Relaxed structures from a DFT study of interstitial H near the interface of monoclinic HfO2(001) on amorphous SiO2

They can include metastable forms and reference structures, such as a clean host or a free molecule. Learned potentials proposed many of the starting structures, and made any amorphous part.

A periodic cell (HHf50O178Si39, charge +1), relaxed in r2SCAN:
268
Lattice="11.4649 0 0 0.1224 11.5557 0 0 0 26.6217" pbc="T T T"
O 10.509 1.842 0.105
O 0.526 4.108 0.068
O 2.876 8.666 0.085
O 7.933 8.818 0.092
O 3.467 11.345 0.099
O 1.223 6.767 0.233
O 6.161 4.252 0.315
O 2.79 2.316 0.515
O 9.638 5.312 0.516
O 0.584 9.334 0.507
O 7.46 0.236 0.634
O 5.402 7.016 0.673
Hf 5.684 11.417 0.692
Hf 10.002 9.028 0.971
Hf 3.275 6.766 1.077
Hf 0.788 2.237 1.228
Hf 7.786 4.479 1.259
Hf 9.136 0.778 1.401
Hf 4.747 3.198 1.396
Hf 2.414 10.123 1.546
Hf 0.083 5.569 1.596
Hf 6.855 8.012 1.703
O 1.198 0.321 1.775
O 8.31 2.668 1.8
O 3.638 4.898 1.774
O 5.859 9.712 1.881
O 10.629 7.36 2.007
O 5.476 1.442 2.364
O 10.135 10.672 2.402
O 7.742 6.167 2.451
O 0.905 3.787 2.551
O 3.289 8.354 2.556
O 10.821 1.742 2.74
O 8.586 8.662 2.708
O 6.307 4.003 2.825
O 1.73 6.285 2.752
O 3.872 10.957 2.778
O 3.546 2.848 3.227
O 10.315 5.111 3.223
O 8.15 0.55 3.285
O 1.259 9.739 3.269
O 5.832 7.543 3.421
Hf 0.218 0.003 3.666
Hf 7.15 2.279 3.701
Hf 2.623 4.598 3.716
Hf 9.492 6.97 3.726
Hf 4.837 9.351 3.757
Hf 3.978 1.05 4.041
Hf 1.767 7.943 4.149
Hf 8.671 10.304 4.112
Hf 10.862 3.337 4.174
Hf 6.314 5.67 4.181
O 1.943 0.781 4.409
O 8.858 3.033 4.503
O 4.322 5.366 4.484
O 6.657 9.998 4.456
O 11.234 7.54 4.561
O 5.872 1.307 5.035
O 10.554 10.55 5.047
O 1.316 3.627 5.103
O 8.219 5.926 5.106
O 3.647 8.249 5.15
O 11.155 1.468 5.338
O 4.38 10.723 5.349
O 6.605 3.78 5.388
O 2.06 6.075 5.393
O 8.957 8.381 5.362
O 3.6 2.044 5.904
O 1.362 8.969 5.918
O 8.28 11.294 5.922
O 10.499 4.382 5.956
O 5.952 6.607 6.029
Hf 1.597 1.729 6.301
Hf 6.28 10.951 6.311
Hf 8.481 4.047 6.362
Hf 3.924 6.348 6.385
Hf 10.85 8.613 6.357
Hf 9.907 0.411 6.724
Hf 5.322 2.744 6.731
Hf 0.775 5.058 6.8
Hf 7.699 7.34 6.799
Hf 3.112 9.649 6.758
O 2.145 11.439 7.041
O 8.973 2.23 7.13
O 4.377 4.533 7.143
O 6.722 9.119 7.102
O 11.322 6.852 7.233
O 10.884 10.265 7.644
O 6.211 1.036 7.657
O 1.656 3.343 7.711
O 8.576 5.645 7.765
O 4.007 7.946 7.762
O 0.102 1.28 7.95
O 4.782 10.509 7.934
O 7.019 3.615 7.999
O 2.445 5.909 8.034
O 9.351 8.185 8.027
O 8.826 0.072 8.518
O 4.28 2.426 8.543
O 2.007 9.29 8.506
O 11.157 4.7 8.62
O 6.665 7.023 8.675
Hf 7.914 1.865 8.918
Hf 1.091 11.106 8.89
Hf 3.325 4.204 8.988
Hf 5.668 8.799 8.955
Hf 10.231 6.508 9.081
Hf 4.703 0.591 9.298
Hf 0.162 2.886 9.384
Hf 9.38 9.82 9.369
Hf 7.101 5.198 9.451
Hf 2.495 7.548 9.467
O 2.707 0.245 9.67
O 7.392 9.526 9.728
O 9.639 2.43 9.87
O 5.095 4.881 9.866
O 0.531 7.092 9.922
O 11.263 10.121 10.205
O 6.593 0.834 10.255
O 2.029 3.17 10.305
O 8.971 5.371 10.399
O 4.435 7.726 10.392
O 0.461 0.986 10.547
O 7.336 3.285 10.543
O 5.136 10.226 10.516
O 2.832 5.598 10.638
O 9.69 7.917 10.721
O 4.318 1.609 11.077
O 2.115 8.835 11.108
O 8.969 10.951 11.135
O 11.256 3.857 11.263
Hf 2.312 1.204 11.542
O 6.717 6.106 11.517
Hf 9.217 3.615 11.605
Hf 4.709 5.909 11.644
Hf 7.06 10.456 11.612
Hf 0.115 8.246 11.717
Hf 6.132 2.187 11.807
Hf 10.752 11.532 11.84
Hf 3.859 9.461 11.912
Hf 1.556 4.586 12.045
Hf 8.41 7.022 12.39
O 7.525 8.753 12.371
O 3.028 11.137 12.356
O 5.007 3.847 12.493
O 1.465 6.873 12.573
O 10.999 9.828 12.71
O 9.64 1.653 12.798
O 7.215 0.661 12.883
O 2.541 2.883 12.854
O 4.011 7.702 13.006
O 0.703 0.658 13.142
O 7.609 3.066 13.058
O 9.353 4.933 13.095
O 5.461 10.501 13.091
O 10.482 7.068 13.168
O 3.285 5.387 13.278
O 4.776 1.585 13.617
Si 3.998 3.093 13.556
Si 2.715 6.881 13.6
Si 8.252 1.698 13.658
O 0.475 4.776 13.663
Si 10.588 5.584 13.945
Si 5.033 0.034 14.255
O 1.6 9.825 14.263
O 8.064 6.927 14.36
Si 0.84 11.296 14.468
O 10.789 11.043 15.042
O 3.891 3.526 15.062
O 2.291 7.404 15.073
O 3.931 11.007 15.092
O 8.208 1.668 15.279
O 6.144 0.237 15.396
O 10.405 5.404 15.543
Si 1.591 8.797 15.535
O 8.938 9.137 15.514
O 1.535 0.42 15.711
Si 8.212 7.687 15.76
O 11.498 8.644 15.92
Si 10.332 9.788 15.979
Si 6.893 1.381 16.243
Si 2.901 11.114 16.318
O 6.001 2.736 16.428
O 6.752 7.879 16.403
Si 4.611 3.585 16.495
O 2.412 9.598 16.695
O 4.797 5.159 16.795
O 9.024 6.933 16.975
Si 10.246 5.884 17.077
O 3.531 2.97 17.516
O 10.213 10.333 17.48
O 3.423 0.316 17.577
O 0.141 6.606 17.579
O 4.558 7.719 17.645
O 7.207 0.785 17.711
Si 6.065 8.332 17.777
Si 4.191 6.158 17.924
O 6.294 9.92 17.872
O 2.608 5.988 18.08
O 10.005 4.709 18.211
Si 3.076 1.692 18.373
O 1.498 1.704 18.686
Si 7.027 11.086 18.722
Si 1.207 6.378 18.762
Si 10.058 10.581 19.053
O 6.637 7.71 19.18
O 4.931 5.695 19.287
O 10.735 0.37 19.44
O 8.463 10.675 19.372
O 1.372 7.719 19.633
O 3.969 1.742 19.702
Si 10.711 4.391 19.668
O 0.659 5.185 19.708
Si 0.375 1.473 19.835
O 10.761 9.372 19.882
O 5.953 11.4 19.889
O 11.006 2.84 19.967
Si 6.124 6.454 20.058
O 7.363 5.462 20.308
O 1.821 10.144 20.449
Si 0.74 8.925 20.474
Si 4.815 0.801 20.694
O 9.796 4.878 20.917
O 1.173 1.02 21.198
O 5.822 1.74 21.529
Si 8.326 5.029 21.528
O 5.483 6.846 21.51
O 3.674 0.009 21.57
Si 2.19 11.259 21.58
O 5.212 4.222 22.029
O 0.545 8.491 22.033
O 7.748 3.62 22.145
Si 6.25 3.024 22.38
Si 5.04 5.732 22.596
O 8.303 6.217 22.665
O 1.7 10.628 23.021
O 3.564 5.888 23.18
Si 0.739 9.343 23.388
O 6.095 2.494 23.917
O 6.018 5.863 23.89
Si 7.415 6.641 23.958
O 10.768 9.803 23.958
O 7.114 8.2 24.232
O 10.147 0.706 24.329
O 11.268 2.992 24.42
O 1.735 4.713 24.413
O 8.275 10.444 24.504
O 3.564 1.44 24.601
Si 3.248 5.195 24.617
O 1.335 8.408 24.576
O 10.72 5.507 24.754
Si 9.811 10.775 24.797
Si 4.841 2.442 24.908
O 4.168 3.898 24.952
Si 0.344 4.368 25.071
Si 11.11 1.616 25.204
O 8.156 6.079 25.295
Si 7.27 9.435 25.284
O 1.144 1.073 25.673
O 5.937 10.208 25.724
O 3.513 6.187 25.818
Si 9.696 6.231 25.763
Si 2.775 1.111 25.978
O 10.187 7.728 26.01
Si 1.376 8.26 26.171
O 5.257 1.859 26.388
O 9.971 10.771 26.421
H 5.469 6.479 26.488

A periodic cell (HHf50O178Si39, net moment 1 μB), relaxed in r2SCAN:
268
Lattice="11.4649 0 0 0.1224 11.5557 0 0 0 26.6217" pbc="T T T"
O 10.571 1.803 0.104
O 0.509 4.143 0.111
O 2.9 8.652 0.09
O 7.935 8.801 0.083
O 3.498 11.311 0.123
O 1.326 6.72 0.199
O 6.079 4.227 0.284
O 2.749 2.275 0.424
O 9.585 5.288 0.549
O 0.583 9.283 0.516
O 7.464 0.249 0.597
Hf 5.705 11.407 0.698
O 5.293 7.056 0.787
Hf 9.975 9.01 0.972
Hf 7.706 4.477 1.234
Hf 3.351 6.826 1.162
Hf 0.831 2.248 1.327
Hf 9.164 0.786 1.38
Hf 4.7 3.183 1.383
Hf 0.08 5.579 1.602
Hf 6.764 7.963 1.649
Hf 2.406 10.119 1.564
O 3.56 4.875 1.717
O 1.181 0.281 1.767
O 8.241 2.669 1.765
O 5.864 9.732 1.897
O 10.639 7.37 2.006
O 5.444 1.436 2.354
O 7.703 6.155 2.446
O 10.123 10.661 2.383
O 0.877 3.877 2.593
O 3.292 8.357 2.59
O 10.641 1.74 2.712
O 8.581 8.655 2.703
O 6.255 4.004 2.812
O 1.734 6.324 2.778
O 3.852 10.95 2.808
O 3.484 2.833 3.203
O 10.298 5.133 3.241
O 8.115 0.537 3.26
O 1.249 9.742 3.281
O 5.875 7.577 3.488
Hf 0.224 0.062 3.632
Hf 7.147 2.275 3.666
Hf 2.592 4.609 3.712
Hf 9.474 6.979 3.709
Hf 4.859 9.363 3.773
Hf 3.969 1.05 4.043
Hf 10.865 3.321 4.142
Hf 8.678 10.303 4.078
Hf 6.307 5.678 4.171
Hf 1.748 7.966 4.157
O 1.971 0.726 4.467
O 8.838 3.038 4.492
O 4.307 5.393 4.46
O 6.663 10.024 4.466
O 11.216 7.56 4.564
O 5.869 1.319 5.032
O 10.552 10.566 5.037
O 1.325 3.62 5.118
O 8.211 5.935 5.109
O 3.642 8.258 5.164
O 11.163 1.481 5.333
O 6.592 3.796 5.383
O 2.047 6.075 5.405
O 8.944 8.39 5.37
O 4.394 10.726 5.372
O 3.603 2.063 5.905
O 1.357 8.974 5.944
O 8.286 11.306 5.915
O 10.498 4.372 5.95
O 5.946 6.597 6.046
Hf 1.603 1.731 6.294
Hf 8.482 4.051 6.334
Hf 10.838 8.624 6.346
Hf 6.296 10.962 6.306
Hf 3.917 6.358 6.374
Hf 9.911 0.413 6.697
Hf 5.327 2.754 6.715
Hf 0.765 5.054 6.785
Hf 7.695 7.342 6.785
Hf 3.115 9.656 6.756
O 8.972 2.234 7.123
O 4.366 4.537 7.137
O 6.72 9.122 7.106
O 2.159 11.448 7.07
O 11.309 6.853 7.229
O 10.885 10.276 7.645
O 6.214 1.049 7.658
O 1.655 3.352 7.723
O 8.576 5.651 7.763
O 4.007 7.952 7.769
O 0.104 1.287 7.949
O 4.788 10.515 7.948
O 7.02 3.623 7.992
O 2.443 5.919 8.038
O 9.35 8.194 8.03
O 8.824 0.076 8.511
O 4.28 2.43 8.543
O 2.012 9.296 8.519
O 11.151 4.703 8.623
O 6.667 7.028 8.683
Hf 7.917 1.869 8.899
Hf 5.67 8.804 8.95
Hf 1.092 11.112 8.884
Hf 3.321 4.207 8.974
Hf 10.232 6.513 9.066
Hf 4.707 0.597 9.289
Hf 0.167 2.89 9.373
Hf 7.104 5.2 9.431
Hf 9.382 9.832 9.355
Hf 2.497 7.551 9.456
O 2.712 0.242 9.684
O 7.397 9.527 9.731
O 9.642 2.433 9.867
O 5.097 4.888 9.861
O 0.531 7.1 9.92
O 11.261 10.12 10.207
O 6.596 0.834 10.252
O 2.029 3.168 10.309
O 8.966 5.378 10.403
O 4.433 7.728 10.396
O 0.463 0.986 10.548
O 7.336 3.289 10.534
O 5.143 10.225 10.523
O 2.83 5.597 10.638
O 9.691 7.913 10.728
O 4.323 1.612 11.08
O 2.113 8.841 11.114
O 8.971 10.955 11.136
O 11.258 3.866 11.261
Hf 2.317 1.202 11.536
O 6.718 6.112 11.521
Hf 9.22 3.621 11.589
Hf 4.713 5.914 11.631
Hf 7.064 10.451 11.608
Hf 0.118 8.248 11.71
Hf 6.138 2.189 11.794
Hf 10.755 11.529 11.833
Hf 3.856 9.464 11.907
Hf 1.561 4.584 12.035
Hf 8.42 7.02 12.368
O 7.54 8.753 12.378
O 3.038 11.144 12.373
O 5.013 3.845 12.492
O 1.468 6.876 12.575
O 11.007 9.83 12.717
O 9.646 1.65 12.797
O 7.215 0.662 12.882
O 2.542 2.882 12.852
O 4.013 7.713 13.012
O 0.702 0.658 13.146
O 7.613 3.068 13.05
O 9.363 4.926 13.094
O 5.469 10.493 13.096
O 10.491 7.065 13.172
O 3.293 5.39 13.277
Si 4.002 3.088 13.545
O 4.781 1.583 13.618
Si 8.256 1.7 13.646
Si 2.721 6.882 13.595
O 0.487 4.776 13.665
Si 10.596 5.578 13.939
Si 5.038 0.033 14.248
O 1.607 9.824 14.269
O 8.083 6.914 14.353
Si 0.842 11.293 14.465
O 3.884 3.509 15.057
O 2.301 7.4 15.076
O 3.941 11.009 15.099
O 10.798 11.038 15.057
O 8.212 1.673 15.272
O 6.147 0.237 15.395
O 10.411 5.388 15.542
Si 1.602 8.793 15.536
O 8.95 9.129 15.518
O 1.538 0.418 15.712
Si 8.23 7.673 15.747
O 11.511 8.636 15.93
Si 10.343 9.778 15.985
Si 6.899 1.383 16.231
Si 2.905 11.115 16.316
O 6.007 2.74 16.425
O 6.766 7.861 16.388
Si 4.614 3.584 16.48
O 2.423 9.597 16.697
O 4.79 5.164 16.761
O 9.041 6.928 16.973
Si 10.259 5.872 17.073
O 3.545 2.978 17.52
O 10.219 10.314 17.489
O 3.423 0.32 17.58
O 0.163 6.581 17.571
O 7.217 0.787 17.701
O 4.58 7.716 17.651
Si 6.094 8.32 17.764
Si 4.211 6.152 17.912
O 6.329 9.906 17.862
O 2.632 5.988 18.107
O 10.013 4.71 18.225
Si 3.088 1.698 18.375
O 1.511 1.723 18.693
Si 7.042 11.086 18.71
Si 1.218 6.371 18.766
Si 10.07 10.579 19.06
O 4.985 5.662 19.247
O 6.681 7.687 19.156
O 10.755 0.369 19.43
O 8.475 10.689 19.376
O 1.363 7.716 19.631
O 3.986 1.745 19.702
Si 10.72 4.389 19.681
O 0.672 5.178 19.714
Si 0.389 1.472 19.839
O 10.76 9.374 19.903
O 5.954 11.39 19.865
O 11.012 2.836 19.978
Si 6.166 6.43 20.027
O 7.396 5.439 20.308
O 1.823 10.138 20.439
Si 0.742 8.92 20.486
Si 4.827 0.788 20.685
O 9.815 4.877 20.94
O 1.189 1.013 21.196
O 5.843 1.709 21.528
Si 8.339 5.004 21.547
O 5.495 6.834 21.464
Si 2.201 11.246 21.577
O 3.808 11.547 21.551
O 5.265 4.206 21.982
O 0.564 8.48 22.041
O 7.775 3.579 22.142
Si 6.272 2.994 22.377
Si 5.048 5.71 22.532
O 8.262 6.176 22.691
O 3.534 5.809 23.048
O 1.727 10.606 23.01
Si 0.754 9.337 23.402
O 6.074 2.502 23.915
O 5.948 5.893 23.877
O 10.78 9.812 23.941
Si 7.38 6.629 23.985
O 7.109 8.193 24.224
O 10.151 0.721 24.34
O 11.488 2.915 24.458
O 1.659 4.935 24.487
Si 3.217 5.153 24.494
O 8.288 10.425 24.485
O 3.574 1.359 24.576
O 1.353 8.403 24.586
O 10.593 5.363 24.757
Si 9.818 10.783 24.79
Si 4.808 2.396 24.896
O 4.067 3.841 24.853
Si 0.323 4.35 25.128
Si 11.202 1.539 25.232
O 8.095 6.049 25.321
Si 7.279 9.431 25.285
O 1.17 0.799 25.555
O 3.68 6.234 25.65
H 4.646 6.376 25.644
O 5.941 10.195 25.71
Si 9.648 6.175 25.787
Si 2.75 1.018 25.946
O 10.188 7.657 26.007
Si 1.399 8.233 26.188
O 5.237 1.855 26.373
O 9.98 10.743 26.407

A periodic cell (HHf50O178Si39, net moment 1 μB), relaxed in r2SCAN:
268
Lattice="11.4649 0 0 0.1224 11.5557 0 0 0 26.6217" pbc="T T T"
O 10.514 1.836 0.114
O 0.55 4.091 0.061
O 2.881 8.668 0.084
O 7.942 8.83 0.087
O 3.47 11.348 0.087
O 1.192 6.754 0.216
O 6.217 4.367 0.344
O 2.77 2.31 0.495
O 9.697 5.351 0.503
O 0.592 9.331 0.521
O 7.462 0.228 0.611
O 5.426 7.067 0.724
Hf 5.688 11.415 0.695
Hf 3.523 6.807 0.973
Hf 9.999 9.025 0.982
Hf 0.784 2.248 1.239
Hf 9.133 0.762 1.398
Hf 4.685 3.186 1.439
Hf 7.966 4.521 1.441
Hf 0.144 5.597 1.587
Hf 2.412 10.113 1.554
O 3.579 4.909 1.741
Hf 6.807 8.008 1.661
O 1.206 0.33 1.774
O 8.301 2.618 1.787
O 5.861 9.757 1.894
O 10.644 7.37 2.013
O 5.437 1.419 2.357
O 10.154 10.69 2.4
O 7.751 6.257 2.472
O 0.9 3.795 2.554
O 3.283 8.359 2.564
O 10.825 1.752 2.748
O 8.617 8.695 2.716
O 6.13 3.995 2.755
O 1.674 6.283 2.836
O 3.85 10.957 2.791
O 3.497 2.836 3.191
O 10.236 5.08 3.158
O 8.136 0.553 3.276
O 1.25 9.745 3.272
O 5.865 7.576 3.473
Hf 0.227 0.013 3.663
Hf 7.182 2.353 3.653
Hf 2.624 4.632 3.707
Hf 9.492 6.997 3.716
Hf 4.848 9.35 3.753
Hf 3.995 1.05 4.029
Hf 6.348 5.66 4.143
Hf 1.778 7.948 4.136
Hf 8.675 10.322 4.096
Hf 10.868 3.359 4.164
O 1.954 0.784 4.415
O 4.333 5.376 4.472
O 6.665 10.028 4.461
O 8.903 2.972 4.556
O 11.237 7.543 4.573
O 5.885 1.343 5.024
O 10.561 10.563 5.047
O 1.323 3.646 5.103
O 8.248 5.936 5.119
O 3.656 8.259 5.158
O 11.178 1.478 5.346
O 6.633 3.801 5.358
O 2.082 6.088 5.418
O 8.962 8.397 5.371
O 4.389 10.739 5.351
O 3.611 2.072 5.886
O 10.515 4.423 5.942
O 1.371 8.988 5.92
O 8.295 11.312 5.93
O 5.977 6.595 6.026
Hf 1.615 1.742 6.288
Hf 8.503 4.062 6.346
Hf 10.86 8.626 6.346
Hf 6.297 10.971 6.294
Hf 3.955 6.358 6.368
Hf 9.921 0.428 6.711
Hf 5.343 2.753 6.699
Hf 3.124 9.659 6.745
Hf 0.795 5.075 6.79
Hf 7.711 7.347 6.78
O 2.164 11.455 7.046
O 4.393 4.539 7.136
O 6.729 9.129 7.096
O 9.011 2.256 7.156
O 11.342 6.87 7.243
O 10.897 10.285 7.644
O 6.232 1.057 7.653
O 1.67 3.36 7.71
O 8.595 5.659 7.773
O 4.023 7.96 7.761
O 4.799 10.526 7.932
O 0.122 1.294 7.954
O 7.033 3.632 7.983
O 2.467 5.92 8.041
O 9.368 8.2 8.028
O 8.841 0.088 8.52
O 4.291 2.429 8.524
O 2.023 9.301 8.505
O 11.166 4.71 8.619
O 6.676 7.034 8.675
Hf 7.931 1.881 8.905
Hf 5.684 8.812 8.938
Hf 1.107 11.118 8.879
Hf 3.343 4.21 8.97
Hf 10.248 6.522 9.069
Hf 4.722 0.604 9.282
Hf 0.178 2.898 9.372
Hf 7.119 5.21 9.432
Hf 9.398 9.837 9.353
Hf 2.513 7.557 9.451
O 2.727 0.25 9.673
O 7.41 9.536 9.723
O 9.657 2.435 9.881
O 5.114 4.89 9.859
O 0.549 7.103 9.922
O 11.278 10.129 10.203
O 6.608 0.841 10.251
O 2.043 3.177 10.301
O 8.982 5.388 10.407
O 4.447 7.735 10.389
O 0.48 0.994 10.547
O 7.35 3.297 10.533
O 5.155 10.233 10.512
O 2.849 5.603 10.636
O 9.707 7.925 10.722
O 4.336 1.626 11.069
O 2.13 8.85 11.105
O 8.985 10.96 11.135
O 11.273 3.874 11.26
Hf 2.333 1.211 11.531
O 6.732 6.119 11.514
Hf 9.234 3.629 11.594
Hf 4.726 5.921 11.628
Hf 7.078 10.46 11.601
Hf 0.134 8.26 11.706
Hf 6.15 2.196 11.793
Hf 10.768 11.541 11.83
Hf 3.872 9.471 11.899
Hf 1.576 4.593 12.03
Hf 8.432 7.029 12.366
O 7.548 8.759 12.368
O 3.051 11.15 12.362
O 5.027 3.853 12.491
O 1.483 6.888 12.569
O 11.02 9.841 12.711
O 9.659 1.657 12.801
O 2.557 2.891 12.848
O 7.227 0.669 12.879
O 7.626 3.075 13.05
O 4.028 7.72 13.005
O 0.716 0.665 13.144
O 9.378 4.935 13.098
O 5.481 10.502 13.087
O 10.503 7.076 13.163
O 3.307 5.398 13.273
Si 4.015 3.098 13.545
O 4.791 1.59 13.613
Si 8.267 1.706 13.648
Si 2.735 6.891 13.59
O 0.504 4.788 13.659
Si 10.614 5.593 13.934
Si 5.047 0.038 14.243
O 8.085 6.927 14.347
O 1.617 9.829 14.262
Si 0.852 11.297 14.462
O 3.903 3.523 15.056
O 2.313 7.406 15.07
O 3.949 11.011 15.088
O 10.806 11.041 15.052
O 8.219 1.676 15.273
O 6.155 0.24 15.392
O 10.438 5.417 15.537
Si 1.61 8.798 15.528
O 8.955 9.133 15.524
O 1.549 0.422 15.709
Si 8.227 7.679 15.748
O 11.519 8.638 15.915
Si 10.352 9.781 15.98
Si 6.906 1.383 16.234
Si 2.916 11.117 16.31
O 6.014 2.738 16.431
O 6.764 7.868 16.389
Si 4.622 3.586 16.487
O 2.429 9.6 16.691
O 4.803 5.162 16.782
O 9.028 6.921 16.969
Si 10.261 5.885 17.069
O 3.546 2.973 17.514
O 10.239 10.318 17.486
O 3.441 0.317 17.572
O 0.139 6.622 17.594
O 4.572 7.72 17.637
O 7.224 0.781 17.702
Si 6.086 8.32 17.767
Si 4.195 6.16 17.911
O 6.327 9.905 17.866
O 2.612 5.999 18.066
O 10.03 4.698 18.195
Si 3.1 1.691 18.371
O 1.523 1.702 18.689
Si 7.048 11.081 18.713
Si 1.216 6.384 18.764
Si 10.082 10.575 19.057
O 6.654 7.685 19.165
O 4.929 5.688 19.273
O 10.76 0.366 19.438
O 8.485 10.677 19.369
O 1.388 7.716 19.645
O 4.001 1.74 19.696
Si 10.728 4.385 19.657
O 0.676 5.18 19.701
Si 0.398 1.469 19.836
O 10.778 9.37 19.895
O 5.967 11.386 19.874
O 11.026 2.835 19.961
Si 6.137 6.428 20.04
O 7.365 5.418 20.27
O 1.838 10.144 20.45
Si 0.758 8.923 20.489
Si 4.841 0.792 20.689
O 9.803 4.875 20.895
O 1.195 1.019 21.199
O 5.862 1.716 21.523
Si 8.331 5.024 21.506
O 5.506 6.819 21.496
O 3.694 0.007 21.563
Si 2.21 11.256 21.585
O 5.238 4.193 22.002
O 0.57 8.492 22.045
O 7.771 3.613 22.142
Si 6.276 3.005 22.376
Si 5.065 5.7 22.58
O 8.291 6.241 22.601
O 1.725 10.627 23.022
O 3.576 5.83 23.129
Si 0.754 9.348 23.405
O 6.098 2.487 23.913
O 6.053 5.828 23.867
Si 7.436 6.652 23.931
O 10.777 9.826 23.936
O 7.108 8.2 24.213
O 10.122 0.712 24.332
O 11.223 2.998 24.428
O 1.773 4.587 24.378
O 8.278 10.428 24.494
O 3.567 1.464 24.606
Si 3.248 5.174 24.583
O 1.338 8.421 24.594
O 10.799 5.542 24.748
Si 9.808 10.772 24.799
Si 4.849 2.441 24.92
O 4.245 3.937 24.988
Si 0.367 4.354 25.071
Si 11.094 1.615 25.207
O 8.225 6.073 25.216
Si 7.268 9.427 25.285
O 1.135 1.056 25.628
O 3.449 6.234 25.719
Si 9.741 6.252 25.742
O 5.935 10.206 25.712
Si 2.754 1.103 25.971
O 10.188 7.761 25.989
H 6.078 4.768 26.098
Si 1.377 8.239 26.195
O 5.285 1.91 26.402
O 9.981 10.767 26.417
